Relaxed structures: P6/mmm YbSi2(11-21) on Pm-3m CsCl(110)

3 cells of YbSi2(11-21) on 4 of CsCl(110), with [2-1-1-3] along [1-10]; the film is strained by +1.8% and −3.4% in the plane and +2.2% along its normal. The learned potential PET-MAD placed the film on the substrate, for up to three pairs of terminations. DFT then relaxed up to 6 Å on each side of the interface, with the rest of the substrate held and the rest of the film rigid, and the same atoms of each slab alone.

The interface (28 Cl, 28 Cs, 42 Si and 21 Yb atoms), relaxed in r2SCAN+rVV10:
119
Lattice="0 5.7877 0 -16.3699 0 0 0 0 46.08" pbc="T T F"
Cs -16.366 -0.001 7.01
Cs -12.274 -0.001 7.01
Cs -8.181 -0.001 7.01
Cs -4.089 -0.001 7.01
Cl -14.323 2.89 7.03
Cl -10.231 2.89 7.03
Cl -6.138 2.89 7.03
Cl -2.046 2.89 7.03
Cl -14.326 0.001 9.876
Cl -10.234 0.001 9.876
Cl -6.141 0.001 9.876
Cl -2.049 0.001 9.876
Cs -16.362 2.9 9.898
Cs -12.27 2.9 9.898
Cs -8.177 2.9 9.898
Cs -4.085 2.9 9.898
Cs -12.277 0 12.809
Cs -8.185 0 12.809
Cs -4.092 0 12.809
Cs 0 0 12.809
Cl -14.324 2.894 12.809
Cl -10.231 2.894 12.809
Cl -6.139 2.894 12.809
Cl -2.046 2.894 12.809
Cl -14.324 0 15.703
Cl -10.231 0 15.703
Cl -6.139 0 15.703
Cl -2.046 0 15.703
Cs -12.277 2.894 15.703
Cs -8.185 2.894 15.703
Cs -4.092 2.894 15.703
Cs 0 2.894 15.703
Cs -12.277 0 18.596
Cs -8.185 0 18.596
Cs -4.092 0 18.596
Cs 0 0 18.596
Cl -14.324 2.894 18.596
Cl -10.231 2.894 18.596
Cl -6.139 2.894 18.596
Cl -2.046 2.894 18.596
Cl -6.136 0.005 21.375
Cs -4.073 2.748 21.449
Cs -8.202 3.035 21.416
Cl -10.261 0.125 21.5
Cs -0.022 2.793 21.625
Cs -12.273 2.974 21.552
Cl -2.008 5.64 21.561
Cl -14.324 5.778 21.639
Cl -6.188 2.928 24.105
Cs -8.064 0.394 24.194
Cs -4.226 5.366 24.264
Cs -12.158 0.157 24.523
Cl -14.28 2.893 24.568
Cl -9.89 3.397 24.648
Cl -2.404 2.304 24.652
Cs -0.107 5.568 24.802
Yb -3.302 1.233 27.228
Yb -8.952 4.411 27.159
Yb -14.279 2.842 27.274
Si -6.296 0.451 27.724
Si -2.663 4.096 27.739
Si -8.343 1.603 27.889
Si -0.801 2.55 27.884
Si -11.813 4.31 27.911
Si -13.724 5.737 27.864
Yb -5.629 3.517 28.929
Yb -11.129 1.475 28.971
Yb -0.185 5.503 29.006
Si -4.962 0.733 29.66
Si -8.526 3.095 29.706
Si -14.024 1.243 29.792
Si -15.85 2.647 29.786
Si -10.442 4.394 29.789
Si -3.139 5.123 29.774
Yb -7.817 0.35 30.658
Yb -2.383 2.381 30.679
Yb -13.292 4.243 30.708
Si -7.131 3.358 31.548
Si -1.668 5.351 31.54
Si -10.698 0.092 31.552
Si -12.595 1.378 31.6
Si -5.306 1.976 31.587
Si -16.223 3.964 31.62
Yb -15.462 1.159 32.463
Yb -10.006 3.088 32.463
Yb -4.549 5.017 32.463
Si -9.319 0.247 33.383
Si -2.002 0.858 33.388
Si -3.862 2.176 33.383
Si -12.916 2.787 33.388
Si -14.775 4.105 33.383
Si -7.459 4.716 33.388
Yb -6.778 1.864 34.293
Yb -1.321 3.793 34.293
Yb -12.235 5.723 34.293
Si -0.626 0.97 35.24
Si -9.671 1.568 35.249
Si -11.54 2.899 35.24
Si -4.215 3.498 35.249
Si -6.083 4.829 35.24
Si -15.128 5.427 35.249
Yb -3.547 0.637 36.121
Yb -14.46 2.567 36.121
Yb -9.004 4.496 36.121
Si -6.44 0.336 37.134
Si -8.322 1.666 37.139
Si -0.984 2.265 37.134
Si -2.865 3.595 37.139
Si -11.897 4.195 37.134
Si -13.778 5.524 37.139
Yb -11.198 1.387 38.205
Yb -5.742 3.317 38.205
Yb -0.285 5.246 38.205
Si -5.012 0.535 38.927
Si -14.066 1.161 38.92
Si -15.925 2.465 38.927
Si -8.609 3.09 38.92
Si -10.469 4.394 38.927
Si -3.152 5.02 38.92

The strained slab of P6/mmm YbSi2(11-21) alone (42 Si and 21 Yb atoms), relaxed in r2SCAN+rVV10:
63
Lattice="0 5.7877 0 -16.3699 0 0 0 0 25.6" pbc="T T F"
Yb -3.399 0.804 7.08
Yb -14.312 2.733 7.08
Yb -8.855 4.663 7.08
Si -6.327 0.389 7.578
Si -8.272 1.767 7.577
Si -0.871 2.319 7.578
Si -2.815 3.696 7.577
Si -11.784 4.248 7.578
Si -13.728 5.625 7.577
Yb -11.136 1.433 8.713
Yb -5.679 3.363 8.713
Yb -0.223 5.292 8.713
Si -5.02 0.508 9.523
Si -14.045 1.11 9.522
Si -15.933 2.438 9.523
Si -8.588 3.039 9.522
Si -10.476 4.367 9.523
Si -3.131 4.968 9.522
Yb -7.871 0.264 10.439
Yb -2.414 2.193 10.439
Yb -13.328 4.123 10.439
Si -12.635 1.287 11.341
Si -5.312 1.898 11.339
Si -7.179 3.216 11.341
Si -16.225 3.827 11.339
Si -1.722 5.145 11.341
Si -10.769 5.757 11.339
Yb -15.513 1.022 12.232
Yb -10.056 2.951 12.232
Yb -4.599 4.88 12.232
Si -9.369 0.11 13.151
Si -2.053 0.721 13.156
Si -3.913 2.039 13.151
Si -12.966 2.65 13.156
Si -14.826 3.968 13.151
Si -7.509 4.579 13.156
Yb -6.828 1.727 14.062
Yb -1.372 3.656 14.062
Yb -12.285 5.585 14.062
Si -0.677 0.833 15.009
Si -9.722 1.431 15.017
Si -11.59 2.762 15.009
Si -4.265 3.361 15.017
Si -6.133 4.691 15.009
Si -15.178 5.29 15.017
Yb -3.597 0.5 15.89
Yb -14.51 2.429 15.89
Yb -9.054 4.359 15.89
Si -6.491 0.199 16.903
Si -8.372 1.529 16.907
Si -1.034 2.128 16.903
Si -2.916 3.458 16.907
Si -11.947 4.058 16.903
Si -13.829 5.387 16.907
Yb -11.249 1.25 17.973
Yb -5.792 3.179 17.973
Yb -0.335 5.109 17.973
Si -5.062 0.398 18.696
Si -14.116 1.024 18.689
Si -15.976 2.328 18.696
Si -8.659 2.953 18.689
Si -10.519 4.257 18.696
Si -3.203 4.883 18.689

The interface (28 Cl, 28 Cs, 42 Si and 21 Yb atoms), relaxed in r2SCAN+rVV10:
119
Lattice="0 5.7877 0 -16.3699 0 0 0 0 46.08" pbc="T T F"
Cs -16.366 -0.001 6.742
Cs -12.274 -0.001 6.742
Cs -8.181 -0.001 6.742
Cs -4.089 -0.001 6.742
Cl -14.323 2.89 6.762
Cl -10.231 2.89 6.762
Cl -6.138 2.89 6.762
Cl -2.046 2.89 6.762
Cl -14.326 0.001 9.608
Cl -10.234 0.001 9.608
Cl -6.141 0.001 9.608
Cl -2.049 0.001 9.608
Cs -16.362 2.9 9.63
Cs -12.27 2.9 9.63
Cs -8.177 2.9 9.63
Cs -4.085 2.9 9.63
Cs -12.277 0 12.541
Cs -8.185 0 12.541
Cs -4.092 0 12.541
Cs 0 0 12.541
Cl -14.324 2.894 12.541
Cl -10.231 2.894 12.541
Cl -6.139 2.894 12.541
Cl -2.046 2.894 12.541
Cl -14.324 0 15.434
Cl -10.231 0 15.434
Cl -6.139 0 15.434
Cl -2.046 0 15.434
Cs -12.277 2.894 15.434
Cs -8.185 2.894 15.434
Cs -4.092 2.894 15.434
Cs 0 2.894 15.434
Cs -12.277 0 18.328
Cs -8.185 0 18.328
Cs -4.092 0 18.328
Cs 0 0 18.328
Cl -14.324 2.894 18.328
Cl -10.231 2.894 18.328
Cl -6.139 2.894 18.328
Cl -2.046 2.894 18.328
Cl -14.326 0.01 21.205
Cl -10.204 0.002 21.183
Cl -2.071 0.006 21.245
Cs -16.355 2.906 21.241
Cs -12.294 2.902 21.221
Cs -8.2 2.893 21.208
Cs -4.061 2.896 21.238
Cl -6.12 0.001 21.427
Cl -14.313 2.917 24.038
Cl -10.184 2.896 23.975
Cl -2.085 2.905 23.99
Cs -12.301 0.023 24.061
Cs -8.319 5.773 24.141
Cs -16.305 0.033 24.167
Cs -3.945 0.019 24.324
Cl -6.12 2.896 24.654
Yb -6.095 3.003 27.267
Si -1.327 2.176 27.504
Si -3.151 3.557 27.514
Si -8.754 1.423 27.622
Si -12.257 4.06 27.558
Si -14.165 5.324 27.602
Si -6.93 0.006 27.7
Yb -11.528 1.324 28.473
Yb -0.606 5.231 28.5
Si -8.689 3.214 29.102
Si -5.264 0.67 29.17
Si -14.368 1.096 29.3
Si -16.27 2.418 29.304
Si -10.795 4.227 29.346
Si -3.561 4.883 29.364
Yb -2.789 2.139 30.316
Yb -13.687 4.03 30.349
Yb -8.2 0.224 30.372
Si -2.086 5.114 31.133
Si -11.083 5.715 31.111
Si -13.038 1.153 31.197
Si -5.689 1.801 31.16
Si -7.566 3.13 31.156
Si -0.244 3.733 31.177
Yb -15.892 0.936 32.123
Yb -10.431 2.875 32.124
Yb -4.973 4.795 32.132
Si -9.715 0.065 32.952
Si -2.398 0.675 32.957
Si -4.258 1.994 32.952
Si -13.312 2.605 32.957
Si -15.171 3.923 32.952
Si -7.855 4.534 32.957
Yb -7.168 1.691 33.875
Yb -1.712 3.62 33.875
Yb -12.625 5.549 33.875
Si -1.019 0.779 34.808
Si -10.073 1.387 34.815
Si -11.932 2.709 34.808
Si -4.617 3.316 34.815
Si -6.476 4.638 34.808
Si -15.53 5.245 34.815
Yb -3.933 0.471 35.736
Yb -14.846 2.4 35.736
Yb -9.389 4.329 35.736
Si -6.791 0.221 36.643
Si -8.667 1.551 36.645
Si -1.335 2.151 36.643
Si -3.21 3.48 36.645
Si -12.248 4.08 36.643
Si -14.124 5.41 36.645
Yb -11.596 1.206 37.573
Yb -6.139 3.136 37.573
Yb -0.682 5.065 37.573
Si -5.516 0.269 38.613
Si -14.512 0.84 38.616
Si -0.059 2.198 38.613
Si -9.055 2.769 38.616
Si -10.972 4.127 38.613
Si -3.599 4.698 38.616
Yb -2.975 1.824 39.194
Yb -13.888 3.753 39.194
Yb -8.431 5.682 39.194

The strained slab of P6/mmm YbSi2(11-21) alone (42 Si and 21 Yb atoms), relaxed in r2SCAN+rVV10:
63
Lattice="0 5.7877 0 -16.3699 0 0 0 0 25.6" pbc="T T F"
Si -6.941 0.119 7.031
Si -8.802 1.433 7.036
Si -1.484 2.048 7.031
Si -3.346 3.361 7.036
Si -12.398 3.978 7.031
Si -14.259 5.291 7.036
Yb -11.613 1.278 7.911
Yb -6.156 3.207 7.911
Yb -0.7 5.136 7.911
Si -5.44 0.429 8.758
Si -14.473 1.01 8.773
Si -16.356 2.354 8.761
Si -9.017 2.938 8.773
Si -10.899 4.285 8.76
Si -3.561 4.866 8.774
Yb -8.336 0.114 9.833
Yb -2.88 2.042 9.833
Yb -13.793 3.972 9.833
Si -13.113 1.133 10.641
Si -5.788 1.721 10.647
Si -7.654 3.064 10.64
Si -0.33 3.652 10.646
Si -2.199 4.992 10.641
Si -11.243 5.582 10.646
Yb -15.995 0.848 11.605
Yb -10.538 2.777 11.605
Yb -5.082 4.706 11.605
Si -4.37 1.897 12.446
Si -15.283 3.827 12.446
Si -9.826 5.756 12.446
Si -2.51 0.579 12.451
Si -13.423 2.508 12.451
Si -7.966 4.437 12.451
Yb -7.279 1.595 13.369
Yb -1.823 3.524 13.369
Yb -12.736 5.453 13.369
Si -1.13 0.683 14.302
Si -10.185 1.291 14.308
Si -12.044 2.612 14.302
Si -4.728 3.22 14.308
Si -6.587 4.542 14.302
Si -15.641 5.149 14.308
Yb -4.044 0.375 15.23
Yb -14.957 2.304 15.23
Yb -9.501 4.233 15.23
Si -6.903 0.125 16.137
Si -8.778 1.455 16.139
Si -1.446 2.054 16.137
Si -3.322 3.384 16.139
Si -12.36 3.984 16.137
Si -14.235 5.313 16.139
Yb -11.707 1.11 17.066
Yb -6.25 3.039 17.066
Yb -0.794 4.968 17.066
Si -5.627 0.172 18.107
Si -14.623 0.743 18.11
Si -0.17 2.102 18.107
Si -9.167 2.673 18.11
Si -11.084 4.031 18.107
Si -3.71 4.602 18.11
Yb -3.086 1.728 18.688
Yb -13.999 3.657 18.688
Yb -8.543 5.586 18.688
